Relaxed structures: amorphous SiO2/HfO2 with an oxide layer of 75% Be and 25% Mo

Each slab has the added oxide between SiO2 below and HfO2 above. Learned potentials melted, quenched and relaxed it. DFT then relaxed only its middle, for up to 12 steps.

A slab (Be6Hf24Mo2O108Si24), relaxed in r2SCAN:
164
Lattice="10.5 0 0 0 10.5 0 0 0 28" pbc="T T F"
O 4.413 2.258 5.016
O 3.94 5.146 5.066
O 2.058 3.404 5.205
O 4.41 7.723 5.32
O 5.436 10.142 5.407
O 2.868 0.084 5.476
Si 3.628 3.621 5.55
O 1.858 6.798 5.475
O 9.622 7.086 5.524
O 0.536 1.276 5.713
O 7.02 7.79 5.681
Si 4.308 0.776 5.764
Si 3.434 6.524 5.802
O 0.703 9.109 5.894
O 10.113 3.799 6.045
Si 5.616 8.594 5.971
Si 0.883 2.815 6.134
O 7.891 5.193 6.154
Si 0.564 7.515 6.152
Si 1.424 10.497 6.213
Si 8.194 6.815 6.275
Si 8.693 3.921 6.819
O 8.135 2.381 6.866
O 3.928 3.719 7.138
O 4.317 1.161 7.356
O 3.536 6.479 7.412
O 1.507 2.741 7.65
O 5.439 8.671 7.588
O 0.491 7.145 7.748
O 1.609 0.13 7.835
O 6.822 0.281 7.884
O 8.406 7.182 7.856
Si 4.563 2.6 8.093
Si 7.302 1.797 8.15
O 6.127 2.892 8.191
O 8.848 4.271 8.379
Si 1.221 1.483 8.637
Si 6.03 9.64 8.738
O 10.115 1.489 8.833
Si 9.74 7.282 8.794
Si 3.47 5.939 8.968
O 5.036 5.767 9.339
O 9.748 8.748 9.477
O 4.131 2.498 9.621
O 2.664 4.599 9.552
O 7.754 1.91 9.672
O 2.714 7.1 9.844
Si 8.884 4.748 9.916
O 9.831 6.088 9.908
O 7.305 9.36 9.853
O 4.877 9.585 9.877
O 1.748 1.976 10.081
Si 9.274 1.89 10.159
Si 2.853 3.17 10.338
O 7.447 5.247 10.427
Si 8.771 9.506 10.547
O 9.522 3.425 10.708
Si 5.921 5.742 10.72
O 9.315 0.509 11.009
O 5.92 7.332 11.192
Si 2.389 7.617 11.328
Si 5.145 8.761 11.289
O 1.054 8.485 11.48
O 5.273 4.729 11.734
O 3.015 3.204 11.939
O 3.651 8.449 11.857
O 8.995 8.796 11.998
O 5.76 9.794 12.38
O 2.192 6.385 12.453
Be 4.352 3.976 12.653
Si 10.475 8.772 12.689
Be 2.99 2.127 13.203
O 2.995 0.512 13.418
O 0.156 4.763 13.459
O 4.604 2.402 13.605
Si 0.93 6.144 13.56
O 10.431 7.398 13.59
O 0.471 9.983 13.596
Hf 5.003 0.429 13.767
O 8.609 2.73 13.818
O 3.944 4.788 13.935
Be 3.282 6.132 13.881
Be 1.757 10.498 14.229
O 4.321 7.331 14.281
O 2.146 2.741 14.47
Hf 0.225 3.212 14.75
O 1.971 6.201 14.814
O 6.754 0.982 14.874
Mo 7.653 2.726 15.279
O 6.123 3.592 15.31
Hf 3.935 3.45 15.438
O 4.716 9.859 15.468
O 6.824 8.502 15.61
O 1.797 0.03 15.832
Mo 5.012 7.875 15.773
O 10.076 1.68 15.889
O 8.734 4.057 15.999
Be 8.314 8.146 16.098
O 0.814 4.3 16.267
Be 1.93 5.526 16.259
O 9.045 9.501 16.26
O 5.625 6.412 16.582
O 3.379 4.967 16.705
Hf 6.841 10.352 16.691
O 3.874 1.871 16.758
Hf 0.01 0.098 16.934
O 8.592 6.866 16.919
O 7.636 1.759 17.03
O 3.765 8.199 17.068
O 1.077 6.478 17.207
Hf 9.857 5.285 17.308
Hf 3.249 10.346 17.259
O 5.244 0.052 17.805
O 1.435 9.372 18.084
Hf 4.66 5.643 18.253
O 7.451 9.153 18.251
O 5.174 3.823 18.398
Hf 4.825 1.903 18.739
O 9.27 4.038 18.666
O 9.875 0.906 18.789
Hf 8.477 2.265 18.84
Hf 1.417 7.527 18.802
Hf 8.016 7.458 18.845
O 3.141 0.851 19.114
O 6.462 6.309 19.195
O 3.023 6.359 19.237
O 10.006 6.701 19.181
O 6.673 1.417 19.355
O 1.284 2.333 20.912
O 4.785 2.331 20.909
O 8.286 2.331 20.909
O 1.284 7.584 20.919
O 4.784 7.582 20.914
O 8.289 7.581 20.917
O 1.287 5.058 21.111
O 4.785 5.057 21.11
O 8.288 5.056 21.109
O 1.287 10.306 21.108
O 4.787 10.305 21.106
O 8.291 10.304 21.109
Hf 3.037 0.92 21.394
Hf 6.539 0.919 21.393
Hf 10.038 0.92 21.396
Hf 3.036 6.172 21.402
Hf 6.538 6.169 21.4
Hf 10.037 6.172 21.403
Hf 1.286 3.584 22.497
Hf 4.786 3.582 22.495
Hf 8.287 3.582 22.495
Hf 1.287 8.836 22.501
Hf 4.787 8.835 22.498
Hf 8.289 8.834 22.5
O 3.039 2.289 22.865
O 6.537 2.29 22.863
O 10.034 2.288 22.868
O 3.035 4.73 22.925
O 6.537 4.73 22.923
O 10.037 4.729 22.925
O 3.042 7.541 22.874
O 6.534 7.542 22.869
O 10.035 7.539 22.877
O 3.036 9.982 22.922
O 6.539 9.982 22.921
O 10.039 9.981 22.925

A slab (Be6Hf24Mo2O108Si24), relaxed in r2SCAN:
164
Lattice="10.5 0 0 0 10.5 0 0 0 29" pbc="T T F"
O 0.461 9.756 5.498
O 0.655 1.933 5.603
O 9.621 7.134 5.693
O 3.019 0.403 5.931
O 9.746 4.379 5.997
Si 1.363 0.512 6.107
Si 9.87 8.713 6.192
O 8.379 9.39 6.181
Si 10.28 2.947 6.588
Si 9.252 5.818 6.641
O 5.738 10.232 6.611
O 7.651 5.815 7.046
O 3.642 8.702 7.049
Si 4.124 10.233 6.988
O 8.962 2.128 7.126
O 4.944 6.432 7.125
Si 7.14 9.61 7.239
O 2.16 6.698 7.587
O 0.056 8.493 7.644
O 1.25 0.537 7.724
Si 6.43 6.566 7.839
Si 3.674 7.267 7.76
O 0.745 3.134 7.904
O 6.796 8.162 7.902
O 10.139 5.967 7.997
Si 0.728 7.141 8.24
O 7.773 0.113 8.352
O 4.055 0.388 8.482
Si 8.644 1.46 8.578
Si 0.999 1.764 8.76
O 10.054 1.246 9.383
O 6.143 5.999 9.361
O 3.961 7.389 9.355
O 7.866 2.604 9.477
O 2.155 2.294 9.673
O 0.847 7.368 9.863
Si 4.216 0.185 10.107
O 5.292 1.322 10.459
O 7.987 7.617 10.619
Si 7.04 6.298 10.668
O 4.662 9.258 10.776
Si 7.976 3.384 10.9
O 8.039 5.028 10.885
Si 4.48 7.621 10.874
O 2.918 0.592 11.103
Be 2.557 2.352 11.094
Si 0.724 7.806 11.413
O 5.8 6.901 11.545
O 9.269 2.751 11.674
O 6.558 3.24 11.681
O 1.832 8.942 11.739
Si 5.348 2.2 11.822
O 3.428 6.949 11.882
O 9.892 8.584 11.872
O 3.862 2.851 12.029
Si 8.32 8.362 12.038
O 1.431 2.989 12.142
O 7.525 9.739 12.335
Si 2 10.414 12.295
O 0.573 0.681 12.444
O 1.014 6.586 12.453
Si 0.035 2.247 12.576
O 5.761 1.217 13.024
Be 2.68 3.368 13.036
Si 2.519 6.383 13.066
O 8.071 7.348 13.298
O 2.797 4.853 13.524
Si 6.646 10.459 13.531
O 2.934 0.002 13.625
O 10.004 2.473 14.1
O 5.572 9.453 14.117
O 2.795 7.24 14.436
Be 4.104 9.707 14.386
O 7.747 0.519 14.608
O 2.391 2.66 14.601
O 6.788 3.111 14.974
O 5.741 6.944 15.009
Mo 7.408 7.082 15.036
Be 2.771 4.374 15.083
Hf 8.508 2.165 15.341
O 0.992 0.123 15.624
Mo 2.524 1.068 15.575
O 4.262 4.356 15.727
O 7.972 5.526 15.691
Si 5.379 3.121 15.835
O 1.603 5.314 15.819
O 4.519 1.727 15.905
Si 2.112 6.905 15.891
O 3.559 9.942 15.859
O 8.016 8.442 16.035
O 0.912 7.894 16.169
Be 0.507 9.306 16.516
O 8.897 1.214 17.099
O 9.491 3.65 17.177
O 3.109 6.839 17.218
O 2.307 1.627 17.261
O 6 3.586 17.349
O 5.961 8.895 17.478
O 6.123 6.121 17.639
Hf 7.797 9.96 17.594
O 6.203 0.817 17.661
Hf 0.61 4.862 17.736
O 9.547 6.223 17.676
Hf 7.875 5.019 17.808
O 10.027 9.421 17.759
Hf 4.407 10.125 17.812
O 2.528 4.163 17.891
Hf 4.365 5.011 17.861
O 2.338 9.543 18.087
Be 0.928 9.94 18.792
Hf 9.478 2.155 18.895
Hf 6.109 2.238 19.055
Hf 2.518 2.529 19.134
O 7.824 3.416 19.134
Hf 6.083 7.561 19.05
Hf 9.693 7.676 19.09
Hf 2.585 7.773 19.116
O 7.884 8.652 19.118
O 0.601 3.415 19.194
O 4.185 1.019 19.333
O 4.424 3.487 19.273
O 0.966 6.191 19.318
O 0.765 0.892 19.425
O 4.385 8.754 19.354
O 7.915 0.846 19.491
O 4.272 6.229 19.496
O 7.814 6.154 19.528
O 0.826 8.678 19.75
O 9.573 7.308 21.15
O 2.567 2.056 21.154
O 6.069 2.057 21.154
O 9.57 2.055 21.156
O 2.571 7.307 21.151
O 6.073 7.308 21.151
O 2.571 4.78 21.349
O 6.068 4.779 21.349
O 2.57 10.029 21.346
O 6.072 10.032 21.348
O 9.567 4.78 21.35
O 9.57 10.028 21.35
Hf 0.819 0.643 21.638
Hf 4.321 0.644 21.636
Hf 7.821 0.645 21.639
Hf 0.819 5.893 21.634
Hf 4.32 5.895 21.635
Hf 7.817 5.893 21.636
Hf 2.569 3.307 22.738
Hf 6.067 3.307 22.738
Hf 9.568 3.307 22.74
Hf 2.57 8.558 22.736
Hf 6.071 8.558 22.736
Hf 9.57 8.555 22.737
O 0.82 2.012 23.111
O 4.319 2.011 23.108
O 7.821 2.013 23.111
O 0.819 7.262 23.105
O 4.322 7.263 23.106
O 7.82 7.262 23.107
O 0.819 4.453 23.161
O 4.319 4.453 23.163
O 7.816 4.453 23.164
O 0.82 9.703 23.164
O 4.319 9.703 23.16
O 7.819 9.704 23.165

A slab (Be6Hf24Mo2O108Si24), relaxed in r2SCAN:
164
Lattice="10.5 0 0 0 10.5 0 0 0 29" pbc="T T F"
O 3.448 8.718 5.474
O 0.634 7.739 5.629
O 6.03 9.548 5.604
O 8.596 8.468 5.962
O 4.009 0.845 6.07
O 7.993 0.663 6.235
Si 2.166 7.961 6.2
Si 4.506 9.771 6.185
O 9.42 3.087 6.354
O 9.349 5.873 6.445
O 2.666 6.396 6.426
Si 7.485 9.611 6.377
O 3.148 3.468 6.537
Si 9.773 7.464 6.518
O 10.472 0.589 6.62
Si 9.185 1.55 6.913
Si 3.411 1.947 7.133
Si 2.521 4.906 7.134
Si 9.834 4.478 7.159
O 0.948 4.583 7.308
O 1.863 9.152 7.314
Si 1.078 0.036 7.675
O 2.069 1.305 7.791
O 4.611 9.432 7.783
O 7.209 9.273 7.939
O 10.144 7.732 8.095
O 4.399 2.02 8.43
O 8.902 1.745 8.514
O 3.348 5.159 8.491
O 9.188 4.302 8.648
Si 5.838 8.989 8.737
O 0.243 10.16 9.015
O 5.655 7.423 9.126
Si 10.2 8.687 9.421
Si 9.22 2.961 9.583
Si 4.689 1.017 9.71
O 5.859 10.334 9.71
Si 3.084 4.996 10.082
O 8.751 8.536 10.195
O 3.495 0.043 10.306
O 0.174 2.784 10.265
O 1.703 5.794 10.281
O 0.792 8.128 10.478
O 2.697 3.525 10.668
Si 5.378 6.971 10.677
O 8.116 3.088 10.78
O 4.435 5.653 10.764
O 4.979 2.079 10.897
O 9.601 6.203 10.997
Si 0.686 6.665 11.147
O 6.893 6.856 11.269
Si 8.451 7.337 11.278
Si 1.332 2.951 11.401
O 4.57 8.199 11.385
Si 3.913 9.658 11.62
O 1.602 1.518 12.081
Si 7.743 3.264 12.346
O 10.463 10.023 12.397
O 5.124 0.012 12.451
Si 5.078 1.737 12.474
O 0.846 4.011 12.519
O 2.583 9.562 12.483
O 1.134 6.6 12.693
O 7.771 10.214 12.709
O 8.8 7.872 12.79
Si 1.402 0.121 12.886
O 6.51 2.346 12.867
O 7.543 4.737 12.932
Si 9.124 9.483 13.126
O 8.932 2.57 13.301
Be 6.42 10.03 13.334
O 3.996 2.054 13.557
Si 0.838 5.254 13.579
O 9.883 5.412 14.25
O 1.526 0.229 14.485
Hf 8.02 5.736 14.652
O 9.426 9.629 14.717
O 1.883 5.056 14.753
O 6.209 9.607 14.765
O 5.86 5.87 14.87
Be 3.755 1.718 15.028
Mo 8.649 2.455 15.113
O 7.537 1.252 15.582
O 10.155 1.847 15.609
O 7.951 7.393 15.706
O 4.246 0.571 16.021
O 3.183 2.787 15.982
O 8.2 4.063 15.979
Hf 7.799 9.316 16.006
Be 5.16 9.782 16.024
O 4.534 8.155 16.16
Hf 0.579 10.436 16.238
Mo 5.124 6.514 16.349
Hf 2.042 4.335 16.583
O 3.806 5.459 16.81
O 9.278 10.131 17.168
O 0.147 3.922 17.264
O 6.28 9.673 17.332
O 1.367 1.322 17.381
Be 9.075 4.071 17.612
Hf 3.688 1.67 17.709
O 6.285 6.248 17.675
O 1.061 9.211 17.763
O 1.496 5.859 17.965
O 5.494 2.63 18.176
O 9.034 5.471 18.397
O 8.934 2.712 18.464
O 2.483 3.259 18.457
Be 0.122 5.245 18.484
O 3.438 0.052 18.807
Hf 0.583 2.491 18.883
Be 5.389 3.998 18.908
O 8.239 8.174 19.014
Hf 9.761 9.524 19.077
Hf 6.577 9.502 19.337
Hf 7.195 2.181 19.406
Hf 7.42 6.268 19.39
Hf 2.259 9.11 19.433
O 8.183 0.327 19.452
O 3.216 7.457 19.459
O 6.789 4.257 19.584
Hf 2.606 5.584 19.608
O 4.307 4.664 19.654
O 0.406 0.652 19.837
O 5.776 0.762 19.937
O 0.576 4.389 19.851
O 5.921 7.693 19.919
O 0.43 8.076 19.942
O 1.777 2.533 21.514
O 7.027 2.523 21.515
O 1.78 6.022 21.509
O 7.029 6.025 21.512
O 1.779 9.525 21.513
O 7.03 9.519 21.514
O 4.502 2.523 21.707
O 9.75 2.528 21.705
O 4.504 6.023 21.705
O 9.753 6.025 21.701
O 4.503 9.522 21.705
O 9.755 9.528 21.707
Hf 0.368 0.778 21.997
Hf 5.618 0.772 21.998
Hf 0.37 4.277 21.995
Hf 5.619 4.274 21.997
Hf 0.37 7.774 21.992
Hf 5.622 7.772 21.998
Hf 3.033 2.524 23.096
Hf 8.284 2.525 23.098
Hf 3.034 6.022 23.093
Hf 8.287 6.023 23.095
Hf 3.035 9.521 23.095
Hf 8.285 9.523 23.096
O 1.741 0.78 23.467
O 4.181 0.771 23.52
O 6.99 0.773 23.468
O 9.431 0.776 23.523
O 1.742 4.28 23.47
O 4.184 4.273 23.521
O 6.993 4.277 23.468
O 9.434 4.275 23.52
O 1.743 7.774 23.464
O 4.184 7.772 23.521
O 6.994 7.774 23.471
O 9.435 7.773 23.517

A slab (Be6Hf24Mo2O108Si24), relaxed in r2SCAN:
164
Lattice="10.5 0 0 0 10.5 0 0 0 28" pbc="T T F"
O 0.962 0.732 5.146
O 6.463 9.793 5.093
O 8.982 10.395 5.153
O 8.366 7.775 5.33
O 3.79 0.089 5.374
O 9.45 2.54 5.394
O 7.145 3.904 5.473
O 9.337 5.275 5.703
Si 7.912 9.303 5.671
Si 9.97 1.032 5.754
O 4.889 5.607 5.777
O 4.597 8.189 5.821
Si 5.062 9.721 5.931
Si 2.286 0.317 6.01
O 4.737 3.018 6.016
Si 8.681 3.822 6.041
Si 5.747 4.28 6.208
Si 9.066 6.73 6.385
Si 4.341 6.861 6.682
O 0.046 7.358 6.715
O 1.889 9.407 6.722
O 2.49 1.681 6.884
O 2.732 6.909 7.027
Si 3.699 2.698 7.206
Si 1.471 7.931 7.279
O 7.829 9.237 7.305
O 9.979 0.842 7.37
O 5.452 10.163 7.47
O 8.011 6.479 7.645
O 8.748 3.639 7.661
O 3.157 4.156 7.747
O 6.177 4.528 7.759
O 5.326 6.929 7.991
Si 10.041 2.867 8.284
O 4.516 2.015 8.425
O 0.675 4.201 8.385
Si 6.609 5.971 8.366
Si 6.807 9.943 8.36
O 1.058 8.133 8.861
O 7.568 0.73 8.984
Si 2.163 4.156 9.006
O 6.531 8.941 9.608
O 9.694 2.252 9.706
O 10.002 10.186 9.682
O 3.214 0.229 9.825
Si 3.756 1.75 9.836
O 2.473 2.771 9.841
O 2.358 5.454 9.901
Si 8.886 0.828 9.986
O 6.865 5.908 9.957
Si 0.307 8.874 10.101
O 4.249 8.545 10.85
O 9.691 8.095 11.021
Si 3.063 9.636 11.022
Si 5.83 8.916 11.053
O 1.548 9.165 11.115
O 4.559 1.941 11.271
O 8.399 0.829 11.48
Si 2.014 5.437 11.49
Si 7.077 6.139 11.531
O 0.942 6.564 11.833
O 1.277 4.119 11.932
O 6.475 7.653 11.94
O 8.616 6.014 12.007
O 6.069 10.178 11.987
O 3.451 5.785 12.135
Si 9.932 6.984 12.182
Be 1.409 2.739 12.347
Be 7.27 0.58 12.41
O 6.078 5.168 12.369
O 3.366 10.35 12.434
O 0.212 1.774 12.619
Si 3.969 1.323 12.682
O 2.678 2.249 13.047
Si 4.675 5.501 13.121
Be 6.137 7.847 13.702
O 10.116 7.349 13.771
O 7.225 1.075 13.881
O 4.903 6.887 13.968
O 9.522 9.954 13.991
Mo 10.493 0.92 14.137
O 4.221 4.392 14.171
O 2.429 7.951 14.235
O 4.443 1.279 14.271
O 7.453 7.672 14.386
Be 2.717 1.724 14.582
O 5.348 9.099 14.589
O 1.617 0.471 14.684
Be 0.962 7.258 14.687
Hf 6.142 0.348 15.219
Mo 3.812 8.183 15.25
Hf 8.904 8.435 15.256
O 9.967 2.04 15.397
O 1.346 5.806 15.378
O 2.126 2.771 15.59
Hf 2.994 4.527 15.675
O 0.492 8.22 15.905
O 7.892 10.03 16.296
O 3.39 9.475 16.416
O 3.88 6.856 16.492
O 9.023 7.064 16.902
O 4.372 3.926 16.961
O 9.738 4.055 17.004
O 5.355 0.866 17.078
Hf 0.279 5.865 17.136
Hf 0.601 2.405 17.197
O 10.39 0.391 17.333
O 1.747 4.358 17.653
Hf 0.817 9.126 17.653
Be 5.968 1.902 18.03
O 1.57 7.126 18.097
O 2.4 1.81 18.162
O 7.484 2.031 18.249
Hf 8.466 0.069 18.273
Hf 3.799 0.316 18.451
Hf 3.424 3.729 18.607
Hf 8.536 3.868 18.616
O 7.266 5.423 18.629
Hf 3.493 7.456 18.611
Hf 8.179 7.171 18.729
O 7.38 9.003 18.68
O 2.343 9.448 18.775
O 10.068 2.387 19.006
O 4.737 9.028 19.032
O 9.872 8.981 18.991
O 4.838 2.147 19.094
O 4.211 5.643 19.079
O 9.85 5.667 19.057
O 3.51 0.372 20.707
O 8.763 0.378 20.693
O 3.51 3.862 20.714
O 8.763 3.874 20.694
O 3.513 7.36 20.707
O 8.765 7.372 20.691
O 0.787 0.374 20.903
O 6.033 0.374 20.891
O 0.788 3.872 20.906
O 6.035 3.872 20.897
O 0.791 7.375 20.898
O 6.037 7.37 20.887
Hf 4.915 2.122 21.193
Hf 10.172 2.124 21.185
Hf 4.918 5.62 21.192
Hf 10.174 5.624 21.181
Hf 4.92 9.12 21.184
Hf 10.175 9.124 21.182
Hf 2.255 0.37 22.294
Hf 7.504 0.375 22.276
Hf 2.253 3.869 22.298
Hf 7.507 3.874 22.278
Hf 2.255 7.369 22.292
Hf 7.506 7.373 22.273
O 8.795 5.628 22.645
O 8.794 9.125 22.643
O 1.103 2.121 22.722
O 3.546 2.114 22.671
O 6.355 2.124 22.712
O 8.794 2.128 22.65
O 1.103 5.624 22.718
O 3.546 5.619 22.666
O 6.355 5.627 22.712
O 1.104 9.122 22.72
O 3.547 9.115 22.655
O 6.355 9.124 22.706

A slab (Be6Hf24Mo2O108Si24), relaxed in r2SCAN:
164
Lattice="10.5 0 0 0 10.5 0 0 0 29" pbc="T T F"
O 3.967 4.629 5.417
O 3.258 1.998 5.652
O 1.226 3.705 5.708
O 4.621 7.228 5.75
Si 2.859 3.557 6.012
O 6.643 5.344 6.08
Si 5.016 5.669 6.164
O 6.356 9.007 6.415
O 9.648 1.973 6.481
O 9.304 4.615 6.46
O 8.404 7.239 6.518
O 3.869 9.921 6.469
O 8.76 9.915 6.641
Si 10.417 3.417 6.691
Si 4.815 8.59 6.684
Si 8.084 5.656 6.845
Si 3.644 0.997 6.899
Si 7.81 8.662 7.046
Si 8.967 0.831 7.429
O 5.014 1.647 7.488
O 2.965 3.715 7.623
O 4.716 5.544 7.742
O 2.458 1.23 8.041
O 7.546 1.38 7.988
O 0.539 3.223 8.21
O 4.599 8.04 8.213
O 2.336 6.853 8.397
O 8.011 5.58 8.473
Si 6.07 1.26 8.635
Si 2.073 2.758 8.576
Si 3.93 6.607 8.64
O 9.85 0.458 8.724
O 7.625 8.585 8.68
O 5.637 10.237 9.003
O 10.43 6.488 9.197
O 0.984 8.976 9.289
Si 1.239 7.39 9.515
Si 9.193 5.595 9.684
Si 6.692 9.318 9.789
O 5.813 2.185 9.906
Si 0.071 10.139 9.919
O 1.998 3.055 10.148
O 4.194 6.328 10.151
O 9.868 4.197 10.283
O 1.131 0.559 10.736
O 7.267 0.34 10.847
Si 0.759 3.707 11.012
O 8.709 6.339 11.053
O 6.824 8.493 11.123
O 9.514 9.607 11.082
O 1.487 7.352 11.16
Si 6.186 1.532 11.354
Be 4.265 5.671 11.464
Be 7.843 9.58 11.638
O 4.508 4.166 11.713
O 1.491 4.915 11.748
O 6.839 2.807 12.149
O 5.001 0.89 12.184
Si 1.156 1.111 12.249
O 0.428 2.571 12.16
O 6.563 5.539 12.21
Si 1.986 6.335 12.336
Si 5.869 4.083 12.497
Si 8.053 6.022 12.469
O 3.558 6.547 12.62
Be 9.688 9.822 12.61
O 0.375 0.001 13.203
O 2.479 0.999 13.156
O 8.789 4.678 13.159
O 8.25 9.633 13.168
Be 4.018 1.271 13.275
O 8.256 7.119 13.636
O 2.895 9.017 13.744
O 5.99 8.345 13.834
O 1.286 6.218 13.866
O 5.659 4.128 14.105
Si 7.599 8.52 14.168
Be 1.738 10.229 14.153
O 2.895 4.088 14.256
O 8.759 2.055 14.431
Mo 4.244 8.151 14.438
O 4.362 1.917 14.609
Mo 9.095 3.675 14.639
Si 4.337 3.484 14.8
Si 1.666 4.935 14.808
O 0.379 3.884 14.958
O 3.804 6.646 15.27
O 1.353 9.976 15.627
O 7.934 8.903 15.684
O 4.494 9.079 15.899
O 8.234 4.244 16.091
O 4.446 4.071 16.296
O 1.844 5.318 16.407
Be 2.97 6.405 16.534
Hf 0.917 9.691 17.43
O 9.687 0.299 17.468
O 3.129 7.44 17.648
Hf 8.084 9.381 17.627
O 6.297 10.371 17.719
O 6.491 7.876 17.843
O 9.959 8.205 17.765
O 2.854 2.435 17.895
O 6.459 2.518 17.884
O 9.961 3.106 17.975
Hf 4.686 9.095 18.043
O 2.908 10.081 17.98
Hf 4.679 3.612 18.135
Hf 1.389 3.862 18.22
Hf 7.973 3.886 18.15
O 6.129 4.957 18.625
O 3.241 4.839 18.895
O 8.489 5.665 18.93
O 0.882 5.614 19.064
O 0.988 0.288 19.316
Hf 9.826 1.41 19.28
O 8.18 0.176 19.448
Hf 2.902 1.08 19.411
Hf 6.387 1.136 19.394
Hf 2.741 6.673 19.448
Hf 6.628 6.718 19.392
Hf 9.959 7.017 19.382
O 4.695 10.46 19.645
O 4.665 7.666 19.771
O 4.665 2.493 19.887
O 8.147 2.748 19.858
O 1.207 2.757 19.896
O 1.23 7.994 19.904
O 8.187 8.007 19.893
O 2.929 1.491 21.534
O 6.425 1.493 21.532
O 9.924 1.491 21.529
O 2.928 6.742 21.532
O 6.422 6.742 21.534
O 9.927 6.741 21.53
O 2.929 4.019 21.725
O 6.423 4.019 21.726
O 9.928 4.016 21.725
O 2.929 9.268 21.726
O 6.425 9.27 21.724
O 9.926 9.268 21.724
Hf 1.179 2.903 22.012
Hf 4.676 2.901 22.017
Hf 8.175 2.903 22.014
Hf 1.177 8.154 22.011
Hf 4.677 8.151 22.015
Hf 8.176 8.154 22.014
Hf 2.929 0.237 23.116
Hf 6.427 0.239 23.116
Hf 9.928 0.241 23.114
Hf 2.928 5.488 23.116
Hf 6.425 5.487 23.118
Hf 9.928 5.488 23.113
O 1.173 1.534 23.486
O 4.68 1.532 23.492
O 8.179 1.533 23.489
O 1.18 4.34 23.54
O 4.675 4.338 23.547
O 8.176 4.338 23.54
O 1.174 6.782 23.483
O 4.676 6.781 23.49
O 8.178 6.779 23.484
O 1.179 9.592 23.538
O 4.678 9.589 23.543
O 8.176 9.59 23.54

A slab (Be6Hf24Mo2O108Si24), relaxed in r2SCAN:
164
Lattice="10.5 0 0 0 10.5 0 0 0 29" pbc="T T F"
O 2.502 4.258 5.325
O 5.231 5.897 5.547
O 10.445 3.09 5.744
Si 3.899 4.96 5.975
O 7.493 2.953 6.169
O 7.966 6.501 6.204
Si 1.437 3.488 6.338
O 4.702 3.563 6.302
Si 9.06 3.06 6.684
Si 6.396 6.218 6.691
O 0.376 6.528 6.717
O 3.147 6.063 6.947
O 2.119 2.193 7.002
Si 6.14 3.351 7.051
Si 9.309 6.097 7.087
O 9.16 4.525 7.328
O 5.918 7.503 7.547
O 6.425 4.864 7.628
Si 1.668 5.991 7.637
O 9.197 1.808 7.717
O 1.319 4.409 7.698
O 5.834 2.175 8.121
O 5.696 10.062 8.286
O 3.481 0.656 8.367
O 9.209 6.753 8.535
Si 2.323 1.757 8.555
Si 6.169 8.598 8.706
Si 5.029 0.92 8.785
O 7.749 8.847 8.898
O 0.892 1.212 9.076
O 1.892 6.64 9.117
Si 9.854 1.72 9.2
O 2.958 2.82 9.626
Si 8.893 7.913 9.569
O 9.924 3.18 9.913
O 10.397 8.236 10.057
O 9.036 0.746 10.199
O 5.592 8.28 10.207
O 4.973 1.271 10.378
O 7.948 4.801 10.399
Si 0.862 6.908 10.352
O 0.016 5.598 10.808
Si 3.858 2.342 10.918
Si 9.403 4.341 10.932
Be 7.273 5.943 10.945
O 8.203 7.312 10.989
O 1.906 7.446 11.413
O 4.642 3.645 11.486
O 5.779 6.142 11.525
Si 9.265 0.654 11.824
Si 5.568 7.833 11.771
O 2.882 1.63 11.975
O 0.256 1.229 12.102
O 9.071 9.568 12.12
Si 4.858 4.958 12.37
O 9.179 3.888 12.462
O 4.154 8.115 12.463
Si 8.442 8.163 12.494
O 3.428 5.646 12.648
O 8.192 1.44 12.719
Si 2.829 7.165 12.678
O 6.819 8.213 12.756
Si 1.573 1.675 12.935
Be 8.318 2.889 13.204
O 9.496 7.308 13.362
O 5.7 0.238 13.573
O 1.583 3.181 13.553
O 5.85 4.722 13.592
O 1.788 7.454 13.866
O 1.661 0.568 14.101
Si 0.288 6.981 14.38
O 7.28 2.804 14.512
O 0.413 5.373 14.544
Mo 6.839 0.783 14.691
O 4.571 6.874 14.826
O 8.097 10.133 14.776
Si 1.068 3.938 14.905
Si 6.006 3.82 14.951
O 4.716 2.92 15.15
O 10.491 2.96 15.579
O 3.347 9.233 15.747
O 0.067 7.738 15.753
Hf 1.909 0.114 15.936
O 2.372 4.158 15.959
Be 3.497 2.922 16.055
O 6.343 4.714 16.225
Mo 4.272 7.753 16.226
O 6.063 0.584 16.333
O 2.843 1.615 16.524
O 2.502 6.981 16.748
O 5.868 8.404 16.675
Be 0.207 2.24 16.868
Be 0.949 7.415 16.955
O 0.263 0.663 17.091
Hf 2.735 5.262 17.787
O 4.582 6.349 17.764
O 4.239 3.723 18.022
O 0.694 5.935 17.962
O 0.527 3.178 18.084
O 0.76 8.586 18.072
Hf 6.302 9.955 18.054
O 7.997 0.67 18.18
O 7.922 3.455 18.196
Hf 6.254 4.835 18.21
O 7.991 5.956 18.151
O 8.022 8.716 18.151
Hf 9.641 9.95 18.418
O 4.233 9.241 18.465
Hf 9.581 4.751 18.588
O 5.809 1.08 19.316
Be 3.103 9.94 19.283
O 2.716 0.945 19.415
Hf 7.809 2.082 19.597
Hf 4.303 2.423 19.602
O 2.708 6.313 19.59
Hf 4.443 7.525 19.648
Hf 0.986 2.118 19.73
Hf 0.887 7.365 19.696
Hf 7.883 7.374 19.657
O 9.85 0.938 19.79
O 6.077 6.272 19.766
O 6.089 3.525 20.034
O 9.677 6.214 20.004
O 2.548 3.474 20.139
O 6.212 8.791 20.061
O 9.673 8.755 20.139
O 9.608 3.483 20.177
O 2.551 8.814 20.193
O 0.867 2.36 21.778
O 4.364 2.36 21.779
O 7.866 2.363 21.778
O 0.868 7.611 21.78
O 4.365 7.611 21.781
O 7.869 7.612 21.78
O 0.872 4.888 21.975
O 4.371 4.887 21.975
O 7.872 4.889 21.972
O 0.871 10.136 21.974
O 4.37 10.136 21.975
O 7.871 10.138 21.972
Hf 2.62 3.772 22.264
Hf 6.121 3.773 22.262
Hf 9.621 3.774 22.262
Hf 2.62 9.023 22.266
Hf 6.12 9.024 22.264
Hf 9.62 9.024 22.265
Hf 0.871 1.109 23.362
Hf 4.371 1.109 23.363
Hf 7.871 1.11 23.361
Hf 0.873 6.359 23.365
Hf 4.373 6.357 23.365
Hf 7.872 6.358 23.364
O 2.617 2.402 23.737
O 6.118 2.403 23.733
O 9.618 2.403 23.734
O 2.618 7.652 23.74
O 6.118 7.653 23.736
O 9.62 7.653 23.738
O 2.623 5.21 23.79
O 6.123 5.212 23.788
O 9.622 5.212 23.788
O 2.621 10.461 23.789
O 6.122 10.462 23.788
O 9.62 10.462 23.788
